Relaxed structures: TlOCl

In a sheet of TlOCl, one Cl atom in 8 was replaced by S, Br or I. All runs used one cell of 24 atoms, in which the atoms and the in-plane lattice relaxed.

A sheet of TlOCl, relaxed in HSE06:
24
Lattice="0 -8.3788 0 7.359 4.1894 0 0 0 18.9366" pbc="T T F"
Cl 0 -6.284 6.574
Cl 0 -2.095 6.574
Cl 3.68 -2.095 6.574
Cl 3.68 2.095 6.574
Tl 1.84 -6.284 8.407
Tl 1.84 -2.095 8.407
Tl 5.519 -2.095 8.407
Tl 5.519 2.095 8.407
O 1.84 -4.189 9.108
O 5.519 -4.189 9.108
O 1.84 0 9.108
O 5.519 0 9.108
O 0 -6.284 9.829
O 0 -2.095 9.829
O 3.68 -2.095 9.829
O 3.68 2.095 9.829
Tl 0 -4.189 10.53
Tl 3.68 -4.189 10.53
Tl 0 0 10.53
Tl 3.68 0 10.53
Cl 1.84 -4.189 12.363
Cl 5.519 -4.189 12.363
Cl 1.84 0 12.363
Cl 5.519 0 12.363

A sheet of TlOCl, relaxed in PBEsol:
24
Lattice="0 -8.5221 0 7.3078 4.261 0 0 0 18.9366" pbc="T T F"
Cl 0 -6.392 6.56
Cl 0 -2.131 6.56
Cl 3.654 -2.131 6.56
Cl 3.654 2.131 6.56
Tl 1.827 -6.392 8.409
Tl 1.827 -2.131 8.409
Tl 5.481 -2.131 8.409
Tl 5.481 2.131 8.409
O 1.827 -4.261 9.107
O 5.481 -4.261 9.107
O 1.827 0 9.107
O 5.481 0 9.107
O 0 -6.392 9.83
O 0 -2.131 9.83
O 3.654 -2.131 9.83
O 3.654 2.131 9.83
Tl 0 -4.261 10.528
Tl 3.654 -4.261 10.528
Tl 0 0 10.528
Tl 3.654 0 10.528
Cl 1.827 -4.261 12.377
Cl 5.481 -4.261 12.377
Cl 1.827 0 12.377
Cl 5.481 0 12.377

A sheet of TlOCl, relaxed in r2SCAN:
24
Lattice="0 -8.456 0 7.3667 4.228 0 0 0 18.9366" pbc="T T F"
Cl 0 -6.342 6.553
Cl 0 -2.114 6.553
Cl 3.683 -2.114 6.553
Cl 3.683 2.114 6.553
Tl 1.842 -6.342 8.403
Tl 1.842 -2.114 8.403
Tl 5.525 -2.114 8.403
Tl 5.525 2.114 8.403
O 1.842 -4.228 9.102
O 5.525 -4.228 9.102
O 1.842 0 9.102
O 5.525 0 9.102
O 0 -6.342 9.835
O 0 -2.114 9.835
O 3.683 -2.114 9.835
O 3.683 2.114 9.835
Tl 0 -4.228 10.533
Tl 3.683 -4.228 10.533
Tl 0 0 10.533
Tl 3.683 0 10.533
Cl 1.842 -4.228 12.384
Cl 5.525 -4.228 12.384
Cl 1.842 0 12.384
Cl 5.525 0 12.384

A sheet of TlOCl, relaxed in r2SCAN+rVV10:
24
Lattice="0 -8.4056 0 7.3325 4.2028 0 0 0 18.9366" pbc="T T F"
Cl 0 -6.304 6.551
Cl 0 -2.101 6.551
Cl 3.666 -2.101 6.551
Cl 3.666 2.101 6.551
Tl 1.833 -6.304 8.399
Tl 1.833 -2.101 8.399
Tl 5.499 -2.101 8.399
Tl 5.499 2.101 8.399
O 1.833 -4.203 9.099
O 5.499 -4.203 9.099
O 1.833 0 9.099
O 5.499 0 9.099
O 0 -6.304 9.838
O 0 -2.101 9.838
O 3.666 -2.101 9.838
O 3.666 2.101 9.838
Tl 0 -4.203 10.538
Tl 3.666 -4.203 10.538
Tl 0 0 10.538
Tl 3.666 0 10.538
Cl 1.833 -4.203 12.386
Cl 5.499 -4.203 12.386
Cl 1.833 0 12.386
Cl 5.499 0 12.386

S substituting for Cl in a sheet of TlOCl, 1 in 8, spin-polarized, relaxed in HSE06:
24
Lattice="0 -8.3735 0 7.3711 4.1867 0 0 0 18.9366" pbc="T T F"
Cl 3.699 -6.253 6.569
Cl 3.699 -2.12 6.569
Cl 7.358 -2.067 6.569
Cl 7.358 2.067 6.569
Tl 1.843 -6.28 8.386
Tl 1.843 -2.094 8.386
Tl 5.528 -2.093 8.412
Tl 5.528 2.093 8.412
O 1.843 -4.187 9.099
O 5.57 -4.187 9.128
O 1.843 0 9.061
O 5.487 0 9.128
O 0.005 -6.268 9.822
O 3.681 -6.268 9.822
O 0.005 -2.105 9.822
O 3.681 -2.105 9.822
Tl 3.688 -4.187 10.518
Tl 0.012 0 10.541
Tl 3.673 0 10.541
Tl 7.369 0 10.518
Cl 1.843 -4.187 12.376
Cl 5.471 -4.187 12.38
S 1.843 0 12.408
Cl 5.586 0 12.38

S substituting for Cl in a sheet of TlOCl, 1 in 8, spin-polarized, relaxed in PBEsol:
24
Lattice="0 -8.5071 0 7.3184 4.2535 0 0 0 18.9366" pbc="T T F"
Cl 3.677 -6.336 6.553
Cl 3.677 -2.171 6.553
Cl 7.301 -2.082 6.553
Cl 7.301 2.082 6.553
Tl 1.83 -6.38 8.385
Tl 1.83 -2.127 8.385
Tl 5.489 -2.127 8.416
Tl 5.489 2.127 8.416
O 1.83 0 9.046
O 1.83 -4.254 9.103
O 5.538 -4.254 9.134
O 5.44 0 9.134
O 0.004 -6.365 9.821
O 3.656 -6.365 9.821
O 0.004 -2.142 9.821
O 3.656 -2.142 9.821
Tl 3.66 -4.254 10.523
Tl 0.017 0 10.547
Tl 3.642 0 10.547
Tl 7.317 0 10.523
Cl 1.83 -4.254 12.397
Cl 5.426 -4.254 12.399
S 1.83 0 12.389
Cl 5.552 0 12.399

S substituting for Cl in a sheet of TlOCl, 1 in 8, spin-polarized, relaxed in r2SCAN:
24
Lattice="0 -8.4459 0 7.3798 4.223 0 0 0 18.9366" pbc="T T F"
Cl 3.704 -6.303 6.548
Cl 3.704 -2.143 6.548
Cl 7.366 -2.08 6.548
Cl 7.366 2.08 6.548
Tl 1.845 -6.335 8.382
Tl 1.845 -2.11 8.382
Tl 5.535 -2.111 8.408
Tl 5.535 2.111 8.408
O 1.845 -4.223 9.092
O 5.577 -4.223 9.122
O 1.845 0 9.056
O 5.493 0 9.122
O 0.005 -6.324 9.828
O 3.685 -6.324 9.828
O 0.005 -2.122 9.828
O 3.685 -2.122 9.828
Tl 3.692 -4.223 10.52
Tl 0.012 0 10.549
Tl 3.678 0 10.549
Tl 7.378 0 10.52
Cl 1.845 -4.223 12.396
Cl 5.476 -4.223 12.4
S 1.845 0 12.429
Cl 5.594 0 12.4

S substituting for Cl in a sheet of TlOCl, 1 in 8, spin-polarized, relaxed in r2SCAN+rVV10:
24
Lattice="0 -8.3931 0 7.3469 4.1965 0 0 0 18.9366" pbc="T T F"
Cl 3.687 -6.262 6.545
Cl 3.687 -2.131 6.545
Cl 7.333 -2.066 6.545
Cl 7.333 2.066 6.545
Tl 1.837 -6.296 8.377
Tl 1.837 -2.097 8.377
Tl 5.51 -2.098 8.404
Tl 5.51 2.098 8.404
O 1.837 -4.197 9.088
O 5.552 -4.197 9.12
O 1.837 0 9.054
O 5.468 0 9.12
O 0.005 -6.285 9.831
O 3.668 -6.285 9.831
O 0.005 -2.108 9.831
O 3.668 -2.108 9.831
Tl 3.675 -4.197 10.523
Tl 7.345 0 10.523
Tl 0.014 0 10.555
Tl 3.66 0 10.555
Cl 1.837 -4.197 12.398
Cl 5.452 -4.197 12.403
S 1.837 0 12.434
Cl 5.569 0 12.403

Br substituting for Cl in a sheet of TlOCl, 1 in 8, relaxed in HSE06:
24
Lattice="0 -8.3731 0 7.3811 4.1865 0 0 0 18.9366" pbc="T T F"
Cl 0 -6.279 6.57
Cl 0 -2.094 6.57
Cl 3.69 -2.094 6.57
Cl 3.69 2.094 6.57
Tl 1.845 -6.284 8.401
Tl 1.845 -2.089 8.401
Tl 5.536 -2.093 8.398
Tl 5.536 2.093 8.398
O 1.845 -4.187 9.1
O 5.543 -4.187 9.105
O 1.845 0 9.111
O 5.529 0 9.105
O 3.692 -2.095 9.816
O 7.379 -2.092 9.816
O 3.692 2.095 9.816
O 7.379 2.092 9.816
Tl 0.005 -4.187 10.519
Tl 3.686 -4.187 10.519
Tl 7.371 -4.187 10.527
Tl 3.701 0 10.527
Cl 1.845 -4.187 12.355
Cl 5.501 -4.187 12.359
Cl 5.571 0 12.359
Br 1.845 0 12.511

Br substituting for Cl in a sheet of TlOCl, 1 in 8, relaxed in PBEsol:
24
Lattice="0 -8.5125 0 7.3306 4.2562 0 0 0 18.9366" pbc="T T F"
Cl 0 -6.385 6.555
Cl 0 -2.128 6.555
Cl 3.665 -2.128 6.555
Cl 3.665 2.128 6.555
Tl 1.833 -6.39 8.403
Tl 1.833 -2.123 8.403
Tl 5.498 -2.128 8.4
Tl 5.498 2.128 8.4
O 1.833 -4.256 9.098
O 5.503 -4.256 9.105
O 1.833 0 9.113
O 5.493 0 9.105
O 3.667 -2.129 9.817
O 7.329 -2.128 9.817
O 3.667 2.129 9.817
O 7.329 2.128 9.817
Tl 0.005 -4.256 10.516
Tl 3.66 -4.256 10.516
Tl 7.319 -4.256 10.526
Tl 3.677 0 10.526
Cl 1.833 -4.256 12.369
Cl 5.463 -4.256 12.374
Cl 5.532 0 12.374
Br 1.833 0 12.524

Br substituting for Cl in a sheet of TlOCl, 1 in 8, relaxed in r2SCAN:
24
Lattice="0 -8.4483 0 7.39 4.2242 0 0 0 18.9366" pbc="T T F"
Cl 0 -6.336 6.549
Cl 0 -2.112 6.549
Cl 3.695 -2.112 6.549
Cl 3.695 2.112 6.549
Tl 1.847 -6.341 8.397
Tl 1.847 -2.107 8.397
Tl 5.542 -2.112 8.394
Tl 5.542 2.112 8.394
O 1.847 -4.224 9.092
O 5.548 -4.224 9.099
O 1.847 0 9.107
O 5.537 0 9.099
O 3.697 -2.113 9.823
O 7.388 -2.111 9.823
O 3.697 2.113 9.823
O 7.388 2.111 9.823
Tl 0.005 -4.224 10.521
Tl 3.69 -4.224 10.521
Tl 7.379 -4.224 10.532
Tl 3.706 0 10.532
Cl 1.847 -4.224 12.375
Cl 5.507 -4.224 12.38
Cl 5.578 0 12.38
Br 1.847 0 12.533

Br substituting for Cl in a sheet of TlOCl, 1 in 8, relaxed in r2SCAN+rVV10:
24
Lattice="0 -8.3973 0 7.3555 4.1987 0 0 0 18.9366" pbc="T T F"
Cl 0 -6.297 6.546
Cl 0 -2.1 6.546
Cl 3.678 -2.1 6.546
Cl 3.678 2.1 6.546
Tl 1.839 -6.303 8.393
Tl 1.839 -2.094 8.393
Tl 5.517 -2.099 8.39
Tl 5.517 2.099 8.39
O 1.839 -4.199 9.09
O 5.522 -4.199 9.097
O 1.839 0 9.104
O 5.511 0 9.097
O 3.679 -2.1 9.825
O 7.354 -2.099 9.825
O 3.679 2.1 9.825
O 7.354 2.099 9.825
Tl 0.005 -4.199 10.526
Tl 3.673 -4.199 10.526
Tl 7.345 -4.199 10.536
Tl 3.689 0 10.536
Cl 1.839 -4.199 12.377
Cl 5.482 -4.199 12.382
Cl 5.552 0 12.382
Br 1.839 0 12.534

I substituting for Cl in a sheet of TlOCl, 1 in 8, relaxed in HSE06:
24
Lattice="0 -8.3654 0 7.4151 4.1827 0 0 0 18.9366" pbc="T T F"
Cl -0.001 -6.272 6.564
Cl 3.708 -6.272 6.564
Cl -0.001 -2.094 6.564
Cl 3.708 -2.094 6.564
Tl 1.854 -6.285 8.392
Tl 1.854 -2.081 8.392
Tl 5.561 -2.091 8.388
Tl 5.561 2.091 8.388
O 1.854 -4.183 9.087
O 5.579 -4.183 9.104
O 1.854 0 9.114
O 5.544 0 9.104
O 3.711 -6.271 9.799
O 3.711 -2.094 9.799
O 7.412 -2.088 9.799
O 7.412 2.088 9.799
Tl 0.012 -4.183 10.501
Tl 3.696 -4.183 10.501
Tl 7.39 -4.183 10.525
Tl 3.732 0 10.525
Cl 1.854 -4.183 12.343
Cl 5.472 -4.183 12.357
Cl 5.651 0 12.357
I 1.854 0 12.71

I substituting for Cl in a sheet of TlOCl, 1 in 8, relaxed in PBEsol:
24
Lattice="0 -8.4981 0 7.3653 4.2491 0 0 0 18.9366" pbc="T T F"
Cl 0 -6.373 6.549
Cl 0 -2.125 6.549
Cl 3.683 -2.125 6.549
Cl 3.683 2.125 6.549
Tl 1.841 -6.387 8.393
Tl 1.841 -2.111 8.393
Tl 5.524 -2.125 8.388
Tl 5.524 2.125 8.388
O 1.841 -4.249 9.085
O 5.536 -4.249 9.103
O 1.841 0 9.12
O 5.512 0 9.103
O 3.686 -2.126 9.8
O 7.362 -2.123 9.8
O 3.686 2.126 9.8
O 7.362 2.123 9.8
Tl 0.013 -4.249 10.499
Tl 3.67 -4.249 10.499
Tl 7.339 -4.249 10.526
Tl 3.709 0 10.526
Cl 1.841 -4.249 12.357
Cl 5.438 -4.249 12.371
Cl 5.61 0 12.371
I 1.841 0 12.722

I substituting for Cl in a sheet of TlOCl, 1 in 8, relaxed in r2SCAN:
24
Lattice="0 -8.438 0 7.426 4.219 0 0 0 18.9366" pbc="T T F"
Cl 0 -6.327 6.543
Cl 3.713 -6.327 6.543
Cl 0 -2.111 6.543
Cl 3.713 -2.111 6.543
Tl 1.856 -6.341 8.387
Tl 1.856 -2.097 8.387
Tl 5.569 -2.11 8.383
Tl 5.569 2.11 8.383
O 1.856 -4.219 9.078
O 5.584 -4.219 9.098
O 1.856 0 9.113
O 5.555 0 9.098
O 3.717 -2.111 9.805
O 7.422 -2.108 9.805
O 3.717 2.111 9.805
O 7.422 2.108 9.805
Tl 0.013 -4.219 10.502
Tl 3.7 -4.219 10.502
Tl 7.4 -4.219 10.532
Tl 3.739 0 10.532
Cl 1.856 -4.219 12.361
Cl 5.478 -4.219 12.377
Cl 5.661 0 12.377
I 1.856 0 12.737

I substituting for Cl in a sheet of TlOCl, 1 in 8, relaxed in r2SCAN+rVV10:
24
Lattice="0 -8.3862 0 7.3911 4.1931 0 0 0 18.9366" pbc="T T F"
Cl -0.001 -6.287 6.541
Cl 3.696 -6.287 6.541
Cl -0.001 -2.099 6.541
Cl 3.696 -2.099 6.541
Tl 1.848 -6.302 8.383
Tl 1.848 -2.084 8.383
Tl 5.543 -2.097 8.379
Tl 5.543 2.097 8.379
O 1.848 -4.193 9.075
O 5.558 -4.193 9.096
O 1.848 0 9.109
O 5.529 0 9.096
O 3.699 -2.097 9.807
O 7.388 -2.096 9.807
O 3.699 2.097 9.807
O 7.388 2.096 9.807
Tl 0.013 -4.193 10.506
Tl 3.683 -4.193 10.506
Tl 7.366 -4.193 10.537
Tl 3.721 0 10.537
Cl 1.848 -4.193 12.364
Cl 5.453 -4.193 12.38
Cl 5.633 0 12.38
I 1.848 0 12.736
